Relaxed structures: P-6m2 InSe(0001) on I-42m Ag2BaGeS4(100)

4 cells of InSe(0001) on 1 of Ag2BaGeS4(100), with [10-10] along [010]; the film is strained by −0.6% and −2.3% in the plane and +1.1% along its normal. The learned potential PET-MAD placed the film on the substrate, for up to three pairs of terminations. DFT then relaxed up to 6 Å on each side of the interface, with the rest of the substrate held and the rest of the film rigid, and the same atoms of each slab alone.

The interface (14 Ag, 7 Ba, 7 Ge, 32 In, 28 S and 32 Se atoms), relaxed in r2SCAN+rVV10:
120
Lattice="6.8125 0 0 0 8.0011 0 0 0 71.68" pbc="T T F"
S 1.235 2.613 7.413
S 5.571 5.387 7.414
Ge 6.81 4.001 8.604
Ag 3.254 2.575 8.811
Ag 3.553 5.416 8.812
Ba 0.004 7.997 8.845
S 5.453 2.768 9.94
S 1.356 5.232 9.939
S 2.095 1.252 10.915
S 4.718 6.751 10.914
Ag 6.772 1.869 12.139
Ag 0.035 6.132 12.141
Ge 3.406 0.001 12.186
Ba 3.408 4.003 12.23
S 4.7 1.251 13.484
S 2.113 6.75 13.484
S 1.293 2.75 14.304
S 5.519 5.252 14.304
Ba 0 0 15.597
Ag 3.406 2 15.597
Ge 0 4.001 15.597
Ag 3.406 6.001 15.597
S 5.519 2.75 16.89
S 1.293 5.252 16.89
S 2.113 1.251 17.71
S 4.7 6.75 17.71
Ge 3.406 0 19.003
Ag 0 2 19.003
Ba 3.406 4.001 19.003
Ag 0 6.001 19.003
S 4.7 1.251 20.297
S 2.113 6.75 20.297
S 1.293 2.75 21.116
S 5.519 5.252 21.116
Ba 0 0 22.41
Ag 3.406 2 22.41
Ge 0 4.001 22.41
Ag 3.406 6.001 22.41
S 5.519 2.75 23.703
S 1.293 5.252 23.703
S 2.113 1.251 24.523
S 4.7 6.75 24.523
Ag 6.811 1.615 25.819
Ba 3.406 3.998 25.778
Ag 6.81 6.367 25.827
Ge 3.403 7.997 25.825
S 4.715 1.236 27.109
S 2.099 6.753 27.113
S 1.344 2.697 28.053
S 5.469 5.276 28.053
Ag 3.5 2.558 29.209
Ag 3.322 5.409 29.229
Ge 0.003 3.988 29.334
Ba 6.81 7.987 29.269
S 5.533 2.654 30.547
S 1.268 5.341 30.54
Se 3.892 5.448 33.22
Se 3.871 1.432 33.272
Se 0.497 3.441 33.323
Se 0.463 7.491 33.257
In 6.164 5.461 34.543
In 6.158 1.465 34.588
In 2.786 3.459 34.569
In 2.768 7.429 34.555
In 2.776 3.448 37.348
In 6.173 5.451 37.336
In 2.763 7.443 37.343
In 6.169 1.443 37.355
Se 3.886 1.446 38.643
Se 0.48 3.446 38.643
Se 3.886 5.447 38.643
Se 0.48 7.447 38.643
Se 6.165 1.45 41.799
Se 2.759 3.45 41.799
Se 6.165 5.451 41.799
Se 2.759 7.451 41.799
In 1.638 1.45 43.098
In 5.044 3.45 43.098
In 1.638 5.45 43.098
In 5.044 7.451 43.098
In 1.637 1.446 45.885
In 5.043 3.446 45.885
In 1.637 5.446 45.885
In 5.043 7.447 45.885
Se 6.165 1.446 47.186
Se 2.758 3.447 47.186
Se 6.165 5.447 47.186
Se 2.758 7.447 47.186
Se 3.887 1.45 50.341
Se 0.481 3.45 50.341
Se 3.887 5.45 50.341
Se 0.481 7.451 50.341
In 6.173 1.45 51.64
In 2.767 3.45 51.64
In 6.173 5.45 51.64
In 2.767 7.45 51.64
In 6.171 1.446 54.426
In 2.765 3.446 54.426
In 6.171 5.446 54.426
In 2.765 7.447 54.426
Se 3.886 1.446 55.727
Se 0.48 3.446 55.727
Se 3.886 5.447 55.727
Se 0.48 7.447 55.727
Se 6.165 1.45 58.882
Se 2.759 3.45 58.882
Se 6.165 5.451 58.882
Se 2.759 7.451 58.882
In 1.638 1.45 60.181
In 5.044 3.45 60.181
In 1.638 5.45 60.181
In 5.044 7.451 60.181
In 1.648 1.444 62.971
In 5.054 3.444 62.971
In 1.648 5.444 62.971
In 5.054 7.444 62.971
Se 6.175 1.442 64.271
Se 2.769 3.442 64.271
Se 6.175 5.443 64.271
Se 2.769 7.443 64.271

The strained slab of P-6m2 InSe(0001) alone (32 In and 32 Se atoms), relaxed in r2SCAN+rVV10:
64
Lattice="6.8125 0 0 0 8.0011 0 0 0 44.8" pbc="T T F"
Se 3.891 1.439 6.892
Se 0.483 3.439 6.892
Se 3.889 5.439 6.892
Se 0.484 7.439 6.892
In 6.176 1.439 8.194
In 2.768 3.438 8.194
In 6.174 5.439 8.194
In 2.769 7.44 8.194
In 6.17 1.444 10.984
In 2.763 3.444 10.984
In 6.17 5.444 10.984
In 2.763 7.445 10.984
Se 3.883 1.444 12.281
Se 0.477 3.444 12.281
Se 3.883 5.444 12.281
Se 0.477 7.445 12.281
Se 6.162 1.448 15.437
Se 2.756 3.448 15.437
Se 6.162 5.448 15.437
Se 2.756 7.449 15.437
In 1.635 1.448 16.735
In 5.041 3.448 16.735
In 1.635 5.448 16.735
In 5.041 7.448 16.735
In 1.634 1.443 19.522
In 5.04 3.444 19.522
In 1.634 5.444 19.522
In 5.04 7.444 19.522
Se 6.162 1.444 20.823
Se 2.755 3.444 20.823
Se 6.162 5.444 20.823
Se 2.755 7.445 20.823
Se 3.884 1.448 23.979
Se 0.478 3.448 23.979
Se 3.884 5.448 23.979
Se 0.478 7.448 23.979
In 6.17 1.447 25.277
In 2.764 3.448 25.277
In 6.17 5.448 25.277
In 2.764 7.448 25.277
In 6.168 1.443 28.063
In 2.762 3.444 28.063
In 6.168 5.444 28.063
In 2.762 7.444 28.063
Se 3.883 1.444 29.364
Se 0.477 3.444 29.364
Se 3.883 5.444 29.364
Se 0.477 7.445 29.364
Se 6.162 1.448 32.52
Se 2.756 3.448 32.52
Se 6.162 5.448 32.52
Se 2.756 7.449 32.52
In 1.635 1.448 33.819
In 5.041 3.448 33.819
In 1.635 5.448 33.819
In 5.041 7.448 33.819
In 1.645 1.441 36.608
In 5.051 3.442 36.608
In 1.645 5.442 36.608
In 5.051 7.442 36.608
Se 6.172 1.44 37.908
Se 2.766 3.44 37.908
Se 6.172 5.44 37.908
Se 2.766 7.441 37.908
